Relaxed structures from a DFT study of the fcc Ir(111) / about 20 Å of melt-quenched TaN / fcc Ir(111) junction

They can include metastable forms and reference structures, such as a clean host or a free molecule. Learned potentials proposed many of the starting structures, and made any amorphous part.

One of the parted halves (Ir72N64Ta64), relaxed in r2SCAN with the first 24 atoms held:
200
Lattice="9.4182 0 0 -4.7091 8.1564 0 0 0 54" pbc="T T F"
Ir 3.139 0 6.5
Ir 7.849 0 6.5
Ir 0.785 1.359 6.5
Ir 5.494 1.359 6.5
Ir -1.57 2.719 6.5
Ir 3.139 2.719 6.5
Ir 0.785 4.078 6.5
Ir 5.494 4.078 6.5
Ir -1.57 5.438 6.5
Ir 3.139 5.438 6.5
Ir -3.924 6.797 6.5
Ir 0.785 6.797 6.5
Ir 1.57 0 8.72
Ir 6.279 0 8.72
Ir -0.785 1.359 8.72
Ir 3.924 1.359 8.72
Ir 1.57 2.719 8.72
Ir 6.279 2.719 8.72
Ir -0.785 4.078 8.72
Ir 3.924 4.078 8.72
Ir -3.139 5.438 8.72
Ir 1.57 5.438 8.72
Ir -0.785 6.797 8.72
Ir 3.924 6.797 8.72
Ir 0.001 0.001 10.925
Ir 4.71 0.002 10.909
Ir 2.347 1.375 10.921
Ir 7.07 1.358 10.906
Ir 0.005 2.723 10.918
Ir 4.705 2.724 10.909
Ir -2.352 4.083 10.913
Ir 2.353 4.081 10.909
Ir 0.008 5.435 10.921
Ir 4.705 5.443 10.917
Ir -2.352 6.802 10.917
Ir 2.353 6.789 10.93
Ir 3.128 0.003 13.116
Ir 7.854 0.005 13.15
Ir 5.51 1.338 13.09
Ir -1.56 2.7 13.117
Ir 3.147 2.719 13.146
Ir 0.818 4.055 13.141
Ir 5.493 4.076 13.124
Ir -1.555 5.456 13.123
Ir -3.91 6.796 13.147
Ir 0.786 6.801 13.145
Ir 0.761 1.347 13.171
Ir 3.141 5.441 13.16
Ir 3.929 1.338 15.302
Ir 6.256 2.706 15.297
Ir -0.743 4.111 15.267
Ir 3.889 4.081 15.349
Ir 6.311 5.341 15.328
Ir -0.778 6.839 15.402
Ir 3.909 6.808 15.379
Ir 1.568 0.031 15.477
Ir 1.608 2.682 15.498
Ir 1.591 8.13 15.474
Ir 8.593 1.409 15.613
Ir 1.569 5.446 15.564
N -2.767 5.085 17.425
Ta 5.49 6.704 17.46
Ta 5.486 1.441 17.566
Ta -1.825 3.276 17.551
Ta -0.562 5.752 17.642
Ta 2.188 4.153 17.688
Ta 2.909 0.793 17.794
Ta 2.683 7.166 17.816
Ta 0.32 1.57 17.896
N 3.731 2.674 18.193
N 0.204 3.679 18.288
N 3.72 5.466 18.373
Ta 5.157 4.028 18.644
N 4.47 7.955 18.758
N 1.258 5.994 18.859
N -1.714 7.12 18.885
N 6.45 0.385 19.026
N 1.76 1.463 19.537
N 6.982 3.842 19.643
Ta 0.13 7.53 19.897
Ta -0.504 3.801 20.23
Ta -3.362 7.595 20.242
Ta 3.694 2.146 20.267
Ta 2.683 5.29 20.348
Ta 6.742 1.869 20.369
N 4.573 6.146 20.906
Ta 6.138 4.797 21.316
N 5.064 0.985 21.364
N -0.928 2.09 21.375
Ta 1.183 2.005 21.516
N 1.228 4.233 21.469
N -2.143 6.503 21.732
Ta -0.144 5.723 22.188
N 3.03 2.354 22.274
Ta 3.231 0.179 22.557
Ta 3.837 6.131 22.8
Ta 1.495 8.124 22.828
Ta 4.868 2.65 23.078
N 5.313 4.779 23.225
Ta -1.532 2.899 23.282
N 1.742 6.183 23.528
Ta 0.108 0.348 23.646
N 0.602 2.393 23.646
Ta 2.039 4.012 23.552
N -0.925 4.832 23.874
Ta -2.56 5.995 23.868
N 4.781 0.755 24.013
N 7.637 0.943 24.1
N -2.551 8.042 24.254
N 3.527 3.052 24.668
N 6.276 3.045 24.757
N 4.338 6.748 24.875
Ta 4.705 4.627 25.255
N 1.217 4.394 25.487
Ta 2.273 6.161 25.605
Ta 3.517 1.173 25.712
Ta 0.892 2.33 25.774
Ta 6.98 1.587 25.925
Ta -0.906 4.64 25.939
N -2.833 5.559 25.918
Ta -3.606 7.671 26.118
N -0.874 2.64 26.798
N -1.678 7.729 26.925
N 5.15 1.306 26.965
N 3.522 5.058 27.029
N 2.331 7.785 27.01
N 2.656 2.563 27.121
Ta 0.223 7.166 27.341
Ta 1.575 4.277 27.687
N -0.413 5.114 27.932
Ta 4.56 3.02 28.016
Ta -2.443 6.067 28.018
N 5.112 7.222 28.104
Ta -0.085 1.14 28.227
Ta -1.65 3.382 28.601
N 5.976 4.423 28.589
Ta 3.149 6.369 28.587
Ta 6.346 0.809 28.784
N 1.56 1.142 29.43
N 0.005 7.852 29.423
N 8.05 0.112 29.695
N 1.619 4.766 29.771
Ta -0.176 5.864 29.894
N 4.104 3.07 30.02
Ta 3.459 1.183 30.067
N 4.238 5.708 30.157
N -2.291 6.517 30.172
Ta -4.124 7.471 30.353
Ta 0.705 2.762 30.529
N -1.15 3.946 30.562
Ta 6.062 4.712 30.743
Ta 7.677 1.793 31.169
Ta 3.059 4.347 31.168
N 0.293 0.894 31.735
N 0.004 6.153 31.949
N 3.559 0.617 32.052
N 5.611 6.28 32.229
N 6.454 3.312 32.363
N 1.067 3.563 32.412
Ta -1.897 6.9 32.588
N 7.014 0.473 32.676
N 3.562 3.152 32.818
Ta -0.869 4.258 32.805
Ta 1.975 1.658 32.941
N 3.098 5.839 32.889
Ta 5.11 1.68 33.021
Ta 4.273 7.712 33.152
Ta 1.237 6.894 33.334
Ta 4.98 4.54 33.41
Ta 2.089 4.33 33.991
N -3.221 8.135 34.105
N -1.225 5.97 34.176
N 5.416 0.313 34.588
Ta 7.279 1.547 34.61
N 5.381 2.839 34.785
N 2.033 2.425 34.88
N -1.153 3.347 34.871
N 5.503 5.619 35.055
N 3.598 7.934 35.1
N 1.658 5.928 35.23
Ta 0.357 1.498 35.672
Ta -2.618 7.007 35.786
Ta -0.204 4.979 35.857
Ta 3.756 6.037 36.015
Ta 3.644 2.705 36.063
Ta 6.451 4.028 36.089
Ta 1.207 7.616 36.344
N -0.739 7.003 36.393
Ir 7.797 1.642 37.638
Ir 0.842 0.246 37.773
Ir 0.768 2.998 37.777
Ir 3.149 4.384 37.954
Ir 5.585 5.726 38.015
Ir 3.13 1.602 38.134
Ir -1.481 4.293 38.139
Ir 5.481 2.988 38.153
Ir -1.472 7.076 38.221
Ir 3.16 7.136 38.199
Ir 0.864 5.621 38.269
Ir 5.497 0.382 38.517

One of the parted halves (Ir48), relaxed in r2SCAN with the first 24 atoms held:
48
Lattice="9.4182 0 0 -4.7091 8.1564 0 0 0 54" pbc="T T F"
Ir 3.139 0 6.5
Ir 7.849 0 6.5
Ir 0.785 1.359 6.5
Ir 5.494 1.359 6.5
Ir -1.57 2.719 6.5
Ir 3.139 2.719 6.5
Ir 0.785 4.078 6.5
Ir 5.494 4.078 6.5
Ir -1.57 5.438 6.5
Ir 3.139 5.438 6.5
Ir -3.924 6.797 6.5
Ir 0.785 6.797 6.5
Ir 1.57 0 8.72
Ir 6.279 0 8.72
Ir -0.785 1.359 8.72
Ir 3.924 1.359 8.72
Ir 1.57 2.719 8.72
Ir 6.279 2.719 8.72
Ir -0.785 4.078 8.72
Ir 3.924 4.078 8.72
Ir -3.139 5.438 8.72
Ir 1.57 5.438 8.72
Ir -0.785 6.797 8.72
Ir 3.924 6.797 8.72
Ir 0.003 0 10.905
Ir 4.712 0 10.904
Ir 2.357 1.359 10.905
Ir 7.066 1.36 10.905
Ir 0.003 2.718 10.905
Ir 4.711 2.719 10.904
Ir -2.352 4.078 10.905
Ir 2.357 4.078 10.904
Ir 0.002 5.437 10.905
Ir 4.712 5.438 10.904
Ir -2.352 6.797 10.905
Ir 2.357 6.797 10.904
Ir 7.848 -0.001 13.085
Ir 0.783 1.359 13.085
Ir 5.492 1.359 13.085
Ir 3.139 2.719 13.085
Ir 7.847 2.719 13.085
Ir 0.784 4.077 13.085
Ir 5.493 4.078 13.085
Ir -1.571 5.436 13.086
Ir 3.139 5.438 13.084
Ir -3.924 6.797 13.085
Ir 0.784 6.797 13.084
Ir -1.57 8.155 13.085

One of the parted halves (Ir72N64Ta64), relaxed in r2SCAN with the first 24 atoms held:
200
Lattice="9.4182 0 0 -4.7091 8.1564 0 0 0 54" pbc="T T F"
Ir 0.995 0.794 44.684
Ir 5.704 0.794 44.684
Ir 3.349 2.154 44.684
Ir 8.059 2.154 44.684
Ir 0.995 3.513 44.684
Ir 5.704 3.513 44.684
Ir -1.36 4.872 44.684
Ir 3.349 4.872 44.684
Ir 0.995 6.232 44.684
Ir 5.704 6.232 44.684
Ir -1.36 7.591 44.684
Ir 3.349 7.591 44.684
Ir 4.134 0.794 46.904
Ir 8.843 0.794 46.904
Ir 1.78 2.154 46.904
Ir 6.489 2.154 46.904
Ir -0.575 3.513 46.904
Ir 4.134 3.513 46.904
Ir 1.78 4.872 46.904
Ir 6.489 4.872 46.904
Ir -0.575 6.232 46.904
Ir 4.134 6.232 46.904
Ir -2.929 7.591 46.904
Ir 1.78 7.591 46.904
Ir 3.841 4.029 15.281
Ir 3.947 1.336 15.41
Ir 6.393 2.575 15.4
Ir 1.558 2.634 15.506
Ir -0.772 4.014 15.457
Ir 6.266 5.42 15.453
Ir 3.974 6.743 15.536
Ir 8.65 1.293 15.6
Ir -0.728 6.787 15.558
Ir 1.579 5.356 15.68
Ir -3.102 8.09 15.714
Ir 1.561 8.1 15.712
Ta 5.335 3.64 17.265
Ta -0.688 5.257 17.611
Ta 4.113 0.334 17.701
Ta 0.622 1.498 17.728
Ta 2.405 3.74 17.673
Ta -3.678 6.482 17.735
Ta 2.631 6.607 17.73
Ta 7.15 1.253 17.821
N -2.587 4.642 18.113
N 2.652 1.674 18.227
N 4.05 5.047 18.357
N -1.682 6.953 18.479
N 4.24 7.985 18.515
N 5.511 2.336 18.816
N 1.326 5.264 18.805
N 1.282 7.935 18.852
N -0.967 2.369 19.028
Ta 6.966 3.721 19.91
Ta 0.326 3.8 19.886
Ta 2.474 1.707 20.224
Ta 4.156 4.254 20.29
N 5.993 5.49 20.423
Ta 8.903 0.729 20.508
Ta 5.346 1.076 20.47
Ta 1.659 6.56 20.472
Ta -1.703 6.843 20.493
N -3.174 8.137 20.817
N 3.332 5.815 21.336
N 7.09 0.3 21.363
N 5.586 3.032 21.391
N 2.68 3.325 21.438
N 0.084 7.308 21.463
N -1.059 3.712 21.613
Ta 5.178 6.614 21.925
Ta 0.662 2.634 22.322
N 0.062 0.615 22.606
Ta -0.291 5.497 22.629
N -2.196 6.48 22.706
Ta 4.171 2.374 22.854
Ta 6.903 3.337 23.027
Ta 2.643 4.691 23.006
Ta 2.222 0.404 23.09
Ta 6.169 0.096 23.216
N 1.387 6.296 23.665
N 2.109 2.53 23.766
N 4.303 0.604 23.896
N 4.415 5.969 23.963
N 7.181 1.707 24.09
N -1.328 4.551 24.386
Ta 8.963 0.738 24.566
Ta -2.887 5.955 24.672
Ta 0.594 3.744 24.91
N -3.086 8.095 24.901
Ta 4.54 4.088 25.208
N 2.464 4.527 25.181
Ta 2.754 6.584 25.321
Ta 4.597 1.105 25.806
Ta 7.338 2.975 25.849
N 0.014 2.174 26.024
N 1.38 7.933 25.985
N 4.182 7.723 26.277
N 6.167 4.721 26.516
N 0.188 4.96 26.787
Ta 1.358 0.232 26.941
N 3.732 2.681 26.942
N -1.216 7.968 27.075
Ta 2.325 4.233 27.22
Ta -1.736 5.838 27.478
Ta 4.713 6.053 27.523
Ta 7.512 0.466 27.567
N 2.613 6.213 27.618
Ta 0.648 7.032 27.802
N 7.4 2.445 27.873
Ta -0.014 3.025 28.04
Ta 5.49 3.203 27.964
N 1.543 1.604 28.537
N -3.147 6.992 28.652
Ta 3.681 1.227 28.794
N 1.28 4.267 29.129
N -1.673 4.629 29.204
N 4.679 4.685 29.153
Ta 0.19 0.175 29.729
N -0.466 7.609 29.695
N 5.403 2.079 29.797
Ta 2.829 5.663 29.751
Ta 7.665 2.47 30.099
Ta -0.046 5.592 30.161
Ta 6.218 0.115 30.308
Ta 1.573 2.608 30.421
Ta -3.162 5.665 30.353
Ta 4.619 3.553 31.016
Ta 3.058 0.076 31.404
N 8.015 0.674 31.379
N 2.73 4.138 31.38
N 1.614 6.456 31.386
N -3.663 7.465 31.508
N 6.742 3.46 31.684
N -1.335 6.021 31.789
Ta 3.693 6.818 31.972
N 4.998 0.479 32.198
N 2.087 1.651 32.253
Ta 0.094 1.193 32.726
Ta -0.874 3.879 32.736
Ta 5.998 2.008 33.046
N 4.459 3.136 33.029
Ta 2.391 3.421 33.243
Ta -2.941 6.233 33.24
Ta 0.354 6.728 33.164
N 0.822 4.826 33.546
N 4.556 6.097 33.594
N 7.979 2.154 33.866
N -2.043 4.726 34.201
N -1.338 7.228 34.33
N 1.366 7.318 34.803
N 0.002 0.274 34.882
N 2.943 1.795 34.926
N 3.061 4.628 34.936
N 5.767 1.881 35.105
Ta 4.344 0.36 35.621
Ta 7.468 0.549 35.569
Ta 4.478 6.244 35.627
Ta 7.481 3.329 35.67
Ta 1.378 5.225 35.704
Ta 1.179 1.63 35.804
Ta 4.199 3.247 35.811
N 0.392 3.463 35.841
Ta -2.184 6.098 35.897
N 5.768 4.499 36.037
Ir 3.356 7.584 37.832
Ir 0.942 3.527 37.919
Ir 3.339 4.913 37.949
Ir -1.364 7.609 37.865
Ir 5.726 0.741 38.031
Ir 3.373 2.131 37.973
Ir 8.031 2.102 37.972
Ir 5.721 3.596 37.981
Ir -1.361 4.868 38.049
Ir 0.988 6.264 38.068
Ir 5.714 6.313 38.113
Ir 0.988 0.782 38.157
Ir 6.472 2.174 40.217
Ir 4.116 3.508 40.241
Ir 1.764 4.877 40.24
Ir 4.145 0.794 40.28
Ir 8.828 0.775 40.282
Ir 1.777 2.173 40.266
Ir -0.575 3.488 40.265
Ir 6.492 4.89 40.295
Ir -0.58 6.242 40.271
Ir 4.112 6.217 40.293
Ir -2.923 7.598 40.308
Ir 1.785 7.596 40.28
Ir 2.567 0.8 42.488
Ir 7.268 0.8 42.497
Ir 0.203 2.148 42.497
Ir 4.925 2.155 42.48
Ir 2.563 3.515 42.474
Ir 7.279 3.509 42.479
Ir 0.206 4.871 42.485
Ir 4.919 4.862 42.482
Ir -2.143 6.225 42.506
Ir 2.559 6.232 42.49
Ir 0.211 7.59 42.492
Ir 4.915 7.586 42.495

One of the parted halves (Ir72N64Ta64), relaxed in r2SCAN with the first 24 atoms held:
200
Lattice="9.4182 0 0 -4.7091 8.1564 0 0 0 54" pbc="T T F"
Ir 3.139 0 6.5
Ir 7.849 0 6.5
Ir 0.785 1.359 6.5
Ir 5.494 1.359 6.5
Ir -1.57 2.719 6.5
Ir 3.139 2.719 6.5
Ir 0.785 4.078 6.5
Ir 5.494 4.078 6.5
Ir -1.57 5.438 6.5
Ir 3.139 5.438 6.5
Ir -3.924 6.797 6.5
Ir 0.785 6.797 6.5
Ir 1.57 0 8.72
Ir 6.279 0 8.72
Ir -0.785 1.359 8.72
Ir 3.924 1.359 8.72
Ir 1.57 2.719 8.72
Ir 6.279 2.719 8.72
Ir -0.785 4.078 8.72
Ir 3.924 4.078 8.72
Ir -3.139 5.438 8.72
Ir 1.57 5.438 8.72
Ir -0.785 6.797 8.72
Ir 3.924 6.797 8.72
Ir 4.707 0.006 10.917
Ir 2.364 1.362 10.918
Ir 7.058 1.366 10.919
Ir 0.014 2.72 10.909
Ir 4.707 2.719 10.913
Ir 2.37 4.076 10.919
Ir 7.058 4.073 10.913
Ir -0.007 5.442 10.902
Ir 4.707 5.426 10.919
Ir -2.355 6.803 10.908
Ir 2.361 6.801 10.924
Ir 4.71 8.148 10.927
Ir 7.844 0.018 13.142
Ir 0.801 1.354 13.12
Ir -1.54 2.708 13.128
Ir 0.809 4.101 13.103
Ir 5.487 4.051 13.141
Ir -1.568 5.442 13.106
Ir 0.782 6.796 13.107
Ir 5.49 6.795 13.123
Ir 3.148 0.014 13.15
Ir 5.49 1.355 13.16
Ir 3.155 2.702 13.161
Ir 3.135 5.449 13.161
Ir 6.286 2.707 15.347
Ir 1.62 2.761 15.326
Ir -0.773 4.073 15.285
Ir 6.24 5.472 15.307
Ir -0.831 6.759 15.38
Ir 3.925 6.809 15.364
Ir -3.102 8.089 15.404
Ir 1.477 8.111 15.388
Ir -0.724 1.405 15.475
Ir 1.562 5.424 15.479
Ir 3.924 4.041 15.58
Ir 3.925 1.326 15.872
Ta 7.531 0.285 17.492
Ta 1.483 1.413 17.496
Ta 4.467 5.716 17.648
Ta 5.158 2.869 17.7
Ta -1.242 3.684 17.663
Ta 0.374 6.631 17.699
Ta 1.975 4.211 17.79
Ta -2.427 6.702 17.758
N 6.381 4.683 18.127
N 7.257 2.065 18.368
N 0.462 2.959 18.638
N 2.914 2.387 18.661
N 3.787 7.214 18.755
N 1.281 8.07 18.971
N 1.473 0.068 19.117
N -1.016 6.917 19.278
Ta 4.101 0.819 19.394
N 5.214 2.671 19.808
Ta 2.223 6.332 19.925
Ta 5.884 4.629 20.113
Ta 6.93 1.422 20.259
Ta 1.29 1.603 20.409
Ta 3.346 3.453 20.378
Ta 0.362 4.099 20.5
N -1.6 4.461 20.466
Ta 4.878 7.171 20.51
N -0.575 2.146 20.937
N 3.841 5.328 20.93
N 3.343 1.515 21.248
Ta -1.017 6.427 21.202
N 2.978 7.911 21.249
N -3.053 6.038 21.654
N 0.875 0.335 22.064
N 6.551 2.307 22.051
N 1.74 3.277 22.069
Ta 2.217 5.21 22.475
Ta -2.063 4.119 22.649
N -0.123 5.029 22.611
Ta 8.369 1.141 22.741
N -0.862 7.644 22.826
Ta 5.032 1.168 22.892
Ta 2.333 1.396 23.157
Ta -3.769 6.879 23.488
N 3.903 5.659 23.628
N 6.338 0.148 24.059
N -1.414 2.739 24.112
N 6.448 5.11 24.119
Ta 0.522 3.518 24.187
Ta 0.187 6.571 24.232
N 9.036 0.101 24.309
N 5.06 2.522 24.502
N 2.466 2.83 24.736
N 2.088 0.011 24.85
Ta 2.894 6.92 24.889
Ta 4.655 4.398 25.264
Ta 6.72 1.82 25.426
N -0.392 4.933 25.35
Ta 3.754 1.253 25.707
Ta -2.226 6.135 25.826
N 5.086 6.435 26.015
N 0.352 2.412 26.094
N -0.391 7.353 26.137
N 2.917 5.168 26.186
Ta 0.554 0.439 26.265
N 7.76 0.164 26.515
N 6.421 4.082 26.494
Ta 2.042 3.433 26.787
Ta -0.999 3.674 26.854
N 5.345 1.542 27.153
N 2.394 1.329 27.312
Ta 3.662 6.489 27.619
Ta -0.145 6.338 27.901
N -2.292 6.488 27.866
N 0.805 4.455 28.117
Ta 6.953 1.07 28.164
Ta 4.186 2.731 28.448
N -4.543 8.11 28.427
N 1.88 6.939 28.554
Ta 6.533 4.667 28.663
N -1.678 2.946 28.792
Ta 2.252 0.028 28.853
N 4.457 4.916 28.896
N -0.586 7.312 29.627
N 3.389 1.508 29.742
Ta 2.447 5.01 29.664
Ta -0.078 3.795 29.873
N 7.137 0.837 30.188
Ta 9.078 0.043 30.445
N 0.273 2.009 30.687
Ta 1.116 7.52 30.838
Ta 6.822 2.739 30.921
N 0.707 5.426 30.9
N -3.245 7.273 30.858
Ta 2.263 2.332 31.038
Ta -1.518 6.034 30.987
N 3.283 6.525 31.004
Ta 5.016 5.263 31.067
N 3.434 3.889 31.216
N -1.146 3.997 31.898
N 5.39 1.198 32.036
N 8.788 0.319 32.622
Ta 4.521 2.969 32.695
Ta -0.187 2.297 32.799
N 1.488 7.06 32.89
Ta 0.215 5.293 33.034
Ta -3.316 7.811 32.955
N -1.755 6.276 33.123
Ta 3.532 6.535 33.241
N 4.949 4.904 33.288
Ta 6.884 0.974 33.418
Ta -0.401 7.993 33.409
Ta 6.922 4.248 33.554
Ta 2.236 2.094 33.845
N 0.941 3.72 34.185
N 8.063 2.301 34.64
N 5.141 7.079 34.638
N 2.689 0.271 34.68
N 2.793 5.618 34.888
N 5.506 0.742 34.986
N -0.108 6.19 35.046
Ta 4.8 5.089 35.522
Ta -0.219 0.613 35.634
Ta -2.2 6.603 35.585
Ta -0.547 4.12 35.722
Ta 1.622 7.042 35.779
Ta 6.384 2.463 35.931
Ta 2.258 3.934 35.958
Ta 3.739 1.361 36.118
Ir 0.902 1.537 37.612
Ir -3.898 6.915 37.583
Ir 7.826 0.134 37.654
Ir 5.544 4.183 37.796
Ir -1.542 5.536 37.85
Ir 3.216 5.564 37.825
Ir -1.482 2.851 37.883
Ir 3.124 0.012 38.023
Ir 0.796 4.263 37.976
Ir 5.501 1.478 38.125
Ir 3.207 2.888 38.119
Ir 0.798 6.93 38.067

One of the parted halves (Ir48), relaxed in r2SCAN with the first 24 atoms held:
48
Lattice="9.4182 0 0 -4.7091 8.1564 0 0 0 54" pbc="T T F"
Ir 0.847 1.329 44.683
Ir 5.556 1.329 44.683
Ir -1.508 2.688 44.683
Ir 3.201 2.688 44.683
Ir 0.847 4.048 44.683
Ir 5.556 4.048 44.683
Ir -1.508 5.407 44.683
Ir 3.201 5.407 44.683
Ir -3.862 6.767 44.683
Ir 0.847 6.767 44.683
Ir -1.508 8.126 44.683
Ir 3.201 8.126 44.683
Ir -0.723 1.329 46.903
Ir 3.986 1.329 46.903
Ir 1.632 2.688 46.903
Ir 6.341 2.688 46.903
Ir -0.723 4.048 46.903
Ir 3.986 4.048 46.903
Ir -3.078 5.407 46.903
Ir 1.632 5.407 46.903
Ir -0.723 6.767 46.903
Ir 3.986 6.767 46.903
Ir -3.078 8.126 46.903
Ir 1.632 8.126 46.903
Ir -0.722 1.329 40.319
Ir 3.987 1.328 40.319
Ir 1.633 2.689 40.319
Ir 6.342 2.688 40.319
Ir -0.723 4.048 40.319
Ir 3.986 4.048 40.319
Ir -3.076 5.407 40.319
Ir 1.632 5.407 40.319
Ir -0.722 6.767 40.319
Ir 3.987 6.766 40.319
Ir -3.078 8.126 40.318
Ir 1.632 8.126 40.319
Ir 2.414 1.329 42.499
Ir 7.124 1.329 42.499
Ir 0.06 2.689 42.499
Ir 4.769 2.689 42.499
Ir -2.296 4.048 42.499
Ir 2.414 4.048 42.499
Ir 0.06 5.407 42.499
Ir 4.768 5.407 42.499
Ir -2.295 6.766 42.498
Ir 2.414 6.767 42.499
Ir -4.65 8.126 42.499
Ir 0.059 8.126 42.5
